Relaxed structures from a DFT study of these cases:
- F in place of one Pd atom in the top plane of the Pd(111) surface
- F in place of one Pd atom 2.3 Å below the Pd(111) surface
- F in place of one Pd atom 4.5 Å below the Pd(111) surface

They can include metastable forms, forms that only their symmetry keeps from distorting, and reference structures, such as a clean host or a free molecule. Many lattices were held, and may come from another functional. Learned potentials proposed many of the starting structures, and made any amorphous part.

A slab (1 F and 53 Pd atoms), relaxed in rev-vdW-DF2 with the first 18 atoms held:
54
Lattice="8.2915 0 0 -4.1457 7.1806 0 0 0 24.8" pbc="T T F"
Pd 0 1.596 5.5
Pd 2.764 1.596 5.5
Pd 5.528 1.596 5.5
Pd -1.382 3.989 5.5
Pd 1.382 3.989 5.5
Pd 4.146 3.989 5.5
Pd -2.764 6.383 5.5
Pd 0 6.383 5.5
Pd 2.764 6.383 5.5
Pd 1.382 0.798 7.757
Pd 4.146 0.798 7.757
Pd 6.91 0.798 7.757
Pd 0 3.191 7.757
Pd 2.764 3.191 7.757
Pd 5.528 3.191 7.757
Pd -1.382 5.585 7.757
Pd 1.382 5.585 7.757
Pd 4.146 5.585 7.757
Pd 2.762 0.001 10.003
Pd 5.528 0.001 10.003
Pd 1.382 2.394 10.002
Pd 4.145 2.391 10.007
Pd 6.908 2.394 10.002
Pd -0.001 4.788 10.003
Pd 2.764 4.783 10.004
Pd 5.526 4.783 10.004
Pd 4.145 7.179 9.996
Pd 0 1.593 12.238
Pd -2.76 6.379 12.246
Pd 2.759 6.379 12.246
Pd 2.769 1.595 12.263
Pd 5.522 1.595 12.263
Pd -1.383 3.989 12.259
Pd 1.382 3.989 12.259
Pd 4.146 3.981 12.263
Pd 0 6.377 12.264
Pd 1.384 0.802 14.469
Pd 4.146 0.825 14.533
Pd 6.907 0.802 14.469
Pd 0 3.196 14.485
Pd 2.788 3.179 14.53
Pd 5.504 3.179 14.53
Pd -1.39 5.582 14.526
Pd 1.391 5.582 14.526
Pd 4.146 5.578 14.473
Pd 0 0.036 16.693
Pd 2.78 0.06 16.726
Pd 5.512 0.06 16.727
Pd -1.383 2.405 16.713
Pd 1.385 2.405 16.713
Pd -2.713 4.81 16.738
Pd 2.714 4.81 16.739
Pd 0 4.822 16.77
F 4.146 4.135 18.139

A slab (1 F and 53 Pd atoms), relaxed in rev-vdW-DF2 with the first 18 atoms held:
54
Lattice="8.2915 0 0 -4.1457 7.1806 0 0 0 24.8" pbc="T T F"
Pd 0 1.596 5.5
Pd 2.764 1.596 5.5
Pd 5.528 1.596 5.5
Pd -1.382 3.989 5.5
Pd 1.382 3.989 5.5
Pd 4.146 3.989 5.5
Pd -2.764 6.383 5.5
Pd 0 6.383 5.5
Pd 2.764 6.383 5.5
Pd 1.382 0.798 7.757
Pd 4.146 0.798 7.757
Pd 6.91 0.798 7.757
Pd 0 3.191 7.757
Pd 2.764 3.191 7.757
Pd 5.528 3.191 7.757
Pd -1.382 5.585 7.757
Pd 1.382 5.585 7.757
Pd 4.146 5.585 7.757
Pd 0.001 0 10
Pd 2.765 0.003 10.002
Pd 5.53 0.003 10.002
Pd 1.385 2.394 10.003
Pd 4.146 2.394 10.011
Pd 6.909 2.391 10.002
Pd -0.001 4.788 9.995
Pd 2.765 4.785 10.003
Pd 5.526 4.785 10.002
Pd 0.002 1.596 12.248
Pd -1.384 3.99 12.247
Pd 1.381 3.991 12.248
Pd -0.001 6.386 12.247
Pd 2.765 6.382 12.248
Pd 2.766 1.595 12.27
Pd 5.522 1.6 12.265
Pd 4.148 3.989 12.271
Pd -2.767 6.385 12.251
Pd 1.382 0.803 14.508
Pd 4.151 0.825 14.54
Pd 6.91 0.798 14.473
Pd 0.006 3.185 14.485
Pd 2.783 3.181 14.517
Pd 5.508 3.174 14.541
Pd -1.377 5.583 14.472
Pd 1.39 5.584 14.484
Pd 4.141 5.583 14.508
Pd 5.542 0.007 16.714
Pd 1.44 2.33 16.742
Pd 6.912 2.379 16.714
Pd -2.722 4.769 16.726
Pd 0.007 4.784 16.72
Pd 2.85 4.771 16.742
Pd -4.132 7.174 16.724
Pd -1.345 7.156 16.726
F 2.272 3.477 18.325

A slab (1 F and 53 Pd atoms), relaxed in rev-vdW-DF2 with the first 18 atoms held:
54
Lattice="8.2915 0 0 -4.1457 7.1806 0 0 0 24.8" pbc="T T F"
Pd 0 1.596 5.5
Pd 2.764 1.596 5.5
Pd 5.528 1.596 5.5
Pd -1.382 3.989 5.5
Pd 1.382 3.989 5.5
Pd 4.146 3.989 5.5
Pd -2.764 6.383 5.5
Pd 0 6.383 5.5
Pd 2.764 6.383 5.5
Pd 1.382 0.798 7.757
Pd 4.146 0.798 7.757
Pd 6.91 0.798 7.757
Pd 0 3.191 7.757
Pd 2.764 3.191 7.757
Pd 5.528 3.191 7.757
Pd -1.382 5.585 7.757
Pd 1.382 5.585 7.757
Pd 4.146 5.585 7.757
Pd 0 0.001 9.999
Pd 2.765 0 10.002
Pd 5.527 0 10.002
Pd 1.383 2.393 10.001
Pd 4.146 2.393 10.002
Pd 6.909 2.393 10.001
Pd -2.763 4.787 9.999
Pd 0 4.788 10.002
Pd 2.764 4.787 9.999
Pd 2.767 1.594 12.249
Pd 5.526 1.595 12.25
Pd 4.147 3.986 12.248
Pd -2.761 6.384 12.247
Pd 2.762 6.384 12.247
Pd 0 1.595 12.252
Pd -1.381 3.99 12.253
Pd 1.383 3.989 12.253
Pd 0.001 6.385 12.252
F 4.147 0.801 14.289
Pd 1.395 0.8 14.483
Pd 6.898 0.8 14.483
Pd 0.002 3.191 14.491
Pd 2.771 3.178 14.484
Pd 5.525 3.181 14.484
Pd -1.373 5.596 14.484
Pd 1.376 5.595 14.484
Pd 4.147 5.585 14.484
Pd 2.781 0.011 16.676
Pd 5.515 0.01 16.678
Pd 1.386 2.393 16.744
Pd 4.148 2.377 16.68
Pd 6.909 2.393 16.745
Pd -2.766 4.79 16.747
Pd 0.001 4.792 16.744
Pd 2.768 4.789 16.746
Pd -4.144 7.178 16.745

A slab (1 F and 53 Pd atoms), relaxed in rev-vdW-DF2 with the first 18 atoms held:
54
Lattice="8.2915 0 0 -4.1457 7.1806 0 0 0 24.8" pbc="T T F"
Pd 0 1.596 5.5
Pd 2.764 1.596 5.5
Pd 5.528 1.596 5.5
Pd -1.382 3.989 5.5
Pd 1.382 3.989 5.5
Pd 4.146 3.989 5.5
Pd -2.764 6.383 5.5
Pd 0 6.383 5.5
Pd 2.764 6.383 5.5
Pd 1.382 0.798 7.757
Pd 4.146 0.798 7.757
Pd 6.91 0.798 7.757
Pd 0 3.191 7.757
Pd 2.764 3.191 7.757
Pd 5.528 3.191 7.757
Pd -1.382 5.585 7.757
Pd 1.382 5.585 7.757
Pd 4.146 5.585 7.757
Pd 0 0 10.003
Pd 5.526 -0.001 10.001
Pd -1.382 2.395 10.004
Pd 1.383 2.395 10.003
Pd 4.146 2.39 9.999
Pd -2.76 4.79 9.999
Pd 0.001 4.79 10
Pd 2.761 4.79 9.999
Pd -1.379 7.18 10.001
F 0.001 6.387 12.058
Pd 0 1.599 12.249
Pd 2.772 1.582 12.244
Pd 5.521 1.583 12.244
Pd -1.371 4.008 12.243
Pd 1.374 4.006 12.243
Pd 4.147 3.991 12.238
Pd -2.748 6.387 12.243
Pd 2.748 6.386 12.243
Pd 1.388 0.798 14.479
Pd 4.147 0.784 14.454
Pd 6.907 0.797 14.479
Pd 0.002 3.2 14.478
Pd 2.765 3.195 14.473
Pd 5.532 3.194 14.474
Pd -1.362 5.601 14.452
Pd 1.365 5.6 14.451
Pd 4.147 5.587 14.474
Pd 0.003 0.002 16.738
Pd 2.772 0 16.723
Pd 5.526 0 16.722
Pd -1.378 2.395 16.737
Pd 1.385 2.395 16.737
Pd 4.149 2.403 16.729
Pd -2.764 4.787 16.728
Pd 0.004 4.795 16.72
Pd 2.771 4.787 16.728
